Relaxed structures: Fm-3m Mg2Ge(110) on Fm-3m Li3Sb(110)

1 cell of Mg2Ge(110) on 1 of Li3Sb(110), with [1-10] along [1-10]; the film is strained by +2.9% and +2.9% in the plane and −1.2% along its normal. The learned potential PET-MAD placed the film on the substrate, for up to three pairs of terminations. DFT then relaxed up to 6 Å on each side of the interface, with the rest of the substrate held and the rest of the film rigid, and the same atoms of each slab alone.

The interface (10 Ge, 30 Li, 20 Mg and 10 Sb atoms), relaxed in r2SCAN+rVV10:
70
Lattice="4.6144 0 0 0 6.5257 0 0 0 56" pbc="T T F"
Li 0.006 1.407 6.545
Sb 2.312 0.004 6.605
Li 0.006 5.12 6.552
Li 2.314 3.261 6.875
Sb 0.001 3.265 8.779
Li 4.611 0 8.887
Li 2.308 1.572 8.906
Li 2.308 4.956 8.904
Sb 2.307 0 11.171
Li 0 1.631 11.171
Li 2.307 3.263 11.171
Li 0 4.894 11.171
Li 0 0 13.478
Li 2.307 1.631 13.478
Sb 0 3.263 13.478
Li 2.307 4.894 13.478
Sb 2.307 0 15.785
Li 0 1.631 15.785
Li 2.307 3.263 15.785
Li 0 4.894 15.785
Li 0 0 18.092
Li 2.307 1.631 18.092
Sb 0 3.263 18.092
Li 2.307 4.894 18.092
Sb 2.307 0 20.399
Li 0 1.631 20.399
Li 2.307 3.263 20.399
Li 0 4.894 20.399
Li 0 0 22.707
Li 2.307 1.631 22.707
Sb 0 3.263 22.707
Li 2.307 4.894 22.707
Li 0 1.637 24.941
Li 0.001 4.885 24.942
Sb 2.306 0 25.028
Li 2.309 3.252 25.096
Li 4.608 6.524 27.117
Sb 4.61 3.26 27.21
Li 2.302 1.659 27.446
Li 2.302 4.863 27.441
Ge 2.301 6.523 29.532
Mg 4.608 1.617 29.632
Mg 4.608 4.904 29.631
Mg 2.3 1.626 31.777
Ge 4.607 3.261 31.8
Mg 2.3 4.896 31.777
Mg 4.607 1.619 34.013
Mg 4.606 4.903 34.013
Ge 2.3 6.524 34.012
Mg 2.301 1.637 36.235
Ge 4.607 3.261 36.235
Mg 2.299 4.885 36.235
Mg 4.606 1.622 38.449
Mg 4.608 4.9 38.449
Ge 2.3 6.524 38.449
Mg 2.301 1.637 40.664
Ge 4.607 3.261 40.664
Mg 2.299 4.885 40.664
Mg 4.606 1.622 42.878
Mg 4.608 4.9 42.878
Ge 2.3 6.524 42.878
Mg 2.301 1.637 45.093
Ge 4.607 3.261 45.093
Mg 2.299 4.885 45.093
Mg 4.607 1.643 47.324
Mg 4.608 4.88 47.325
Ge 2.3 6.524 47.371
Mg 2.301 1.799 49.429
Mg 2.301 4.719 49.426
Ge 4.608 3.263 49.522

The strained slab of Fm-3m Mg2Ge(110) alone (10 Ge and 20 Mg atoms), relaxed in r2SCAN+rVV10:
30
Lattice="4.6144 0 0 0 6.5257 0 0 0 33.6" pbc="T T F"
Ge 2.3 6.522 6.791
Mg 4.607 1.463 6.922
Mg 4.607 5.056 6.922
Mg 2.3 1.61 9.025
Ge 4.607 3.26 8.978
Mg 2.299 4.911 9.025
Mg 4.606 1.607 11.245
Mg 4.606 4.913 11.245
Ge 2.299 6.523 11.28
Mg 2.299 1.636 13.468
Ge 4.605 3.26 13.467
Mg 2.297 4.884 13.467
Mg 4.604 1.621 15.682
Mg 4.606 4.899 15.682
Ge 2.298 6.523 15.682
Mg 2.299 1.636 17.897
Ge 4.605 3.26 17.896
Mg 2.297 4.884 17.896
Mg 4.604 1.621 20.111
Mg 4.606 4.899 20.111
Ge 2.298 6.523 20.111
Mg 2.299 1.636 22.326
Ge 4.605 3.26 22.326
Mg 2.297 4.884 22.326
Mg 4.605 1.642 24.557
Mg 4.606 4.879 24.558
Ge 2.298 6.523 24.604
Mg 2.299 1.798 26.662
Mg 2.299 4.718 26.659
Ge 4.606 3.262 26.755
